Relaxed structures: AlAs0.75Sb0.25/In0.5Al0.5As on InP(110)

Each layer is strained to the substrate's lattice, and an alloy is one quasirandom cell.

A superlattice of the two layers (Al48As56In16Sb8), relaxed in r2SCAN:
128
Lattice="8.3226 0 0 0 11.77 0 0 0 32.8058" pbc="T T T"
As 6.239 4.45 0.958
Al 4.17 5.914 1
Al 8.31 5.909 1.02
As 2.085 10.339 0.995
As 6.232 10.305 1.019
Al 4.168 11.727 0.969
Al 8.311 11.724 0.997
As 2.08 4.53 1.106
As 0.017 1.487 2.944
As 4.139 1.494 2.898
Al 6.243 2.852 2.857
Al 2.074 2.942 2.996
As 0.013 7.447 2.955
As 4.146 7.441 2.959
Al 6.248 8.839 3.022
Al 2.072 8.871 2.984
Al 0.101 5.937 4.879
Al 4.052 5.906 4.889
Al 4.161 11.761 4.865
Al 0 0.074 4.982
As 2.057 4.421 4.988
Sb 6.256 4.432 4.953
As 2.062 10.397 4.958
As 6.259 10.399 4.965
Sb 4.148 1.499 7.04
Sb 0.013 7.438 7.043
Sb 4.145 7.434 7.035
Al 6.239 9.04 7.039
Al 2.081 9.062 7.048
As 0.022 1.493 7.054
Al 1.986 3.044 7.062
Al 6.348 2.967 7.141
Al 0.013 0.036 9.082
As 2.064 4.441 9.119
As 6.258 4.437 9.126
Al 4.158 5.841 9.148
As 2.063 10.383 9.121
As 6.259 10.376 9.129
Al 0.002 5.859 9.17
Al 4.149 11.728 9.179
Al 6.245 2.852 11.019
As 0.014 1.502 11.059
As 4.144 1.504 11.089
Al 2.073 2.927 11.081
As 0.016 7.432 11.064
As 4.145 7.43 11.057
Al 6.257 8.837 11.099
Al 2.066 8.854 11.068
Al 0.103 5.934 13
Al 4.052 5.906 12.994
As 2.067 10.392 13.04
Al 4.163 11.746 13.023
Al 0.001 0.047 13.059
As 2.066 4.421 13.067
Sb 6.251 4.441 13.113
As 6.257 10.388 13.065
As 0.025 1.502 15.083
Al 2.003 2.996 15.122
Sb 0.022 7.508 15.105
Sb 4.142 7.461 15.101
Al 6.223 9.041 15.15
Al 2.103 9.084 15.141
Sb 4.15 1.432 15.236
Al 6.337 2.902 15.253
As 2.058 4.286 17.208
In 8.311 0.003 17.282
As 6.269 4.244 17.289
In 4.18 5.816 17.339
In 8.307 5.864 17.338
As 6.16 10.226 17.325
As 2.166 10.311 17.251
Al 4.176 11.675 17.406
In 2.118 2.84 19.394
As 8.216 7.427 19.416
In 2.111 8.822 19.426
Al 6.218 8.835 19.402
As 4.165 1.212 19.48
As 0.003 1.325 19.542
In 6.211 2.842 19.494
As 4.277 7.314 19.506
As 2.19 4.495 21.435
Al 4.192 5.911 21.522
In 8.287 5.894 21.529
As 6.239 10.241 21.471
Al 4.19 11.659 21.545
Al 8.293 11.662 21.518
As 6.123 4.388 21.62
As 2.082 10.35 21.59
As 8.217 1.421 23.441
In 2.116 2.848 23.483
Al 6.211 2.844 23.529
As 4.161 7.43 23.459
Al 2.11 8.837 23.527
Al 6.214 8.829 23.519
As 4.273 1.316 23.562
As 0.002 7.54 23.566
As 6.241 4.253 25.527
As 2.186 10.256 25.522
As 2.078 4.361 25.613
In 4.194 5.888 25.606
In 8.286 5.888 25.602
As 6.129 10.147 25.619
Al 4.191 11.663 25.59
In 8.288 11.673 25.601
As 4.161 1.188 27.686
In 2.12 2.838 27.732
In 6.206 2.831 27.731
As 8.217 7.44 27.705
In 2.118 8.84 27.741
Al 6.21 8.834 27.725
As 0.003 1.303 27.828
As 4.276 7.322 27.819
As 2.185 4.494 29.762
Al 4.194 5.905 29.825
In 8.285 5.899 29.809
As 6.242 10.243 29.778
Al 4.19 11.671 29.786
Al 8.291 11.681 29.839
As 6.133 4.377 29.857
As 2.08 10.35 29.908
As 4.269 1.379 31.767
As 8.214 1.409 31.805
In 2.095 2.894 31.833
Al 6.224 2.907 31.816
As 4.163 7.39 31.811
Al 2.093 8.825 31.848
Al 6.229 8.827 31.825
As 8.321 7.465 31.915
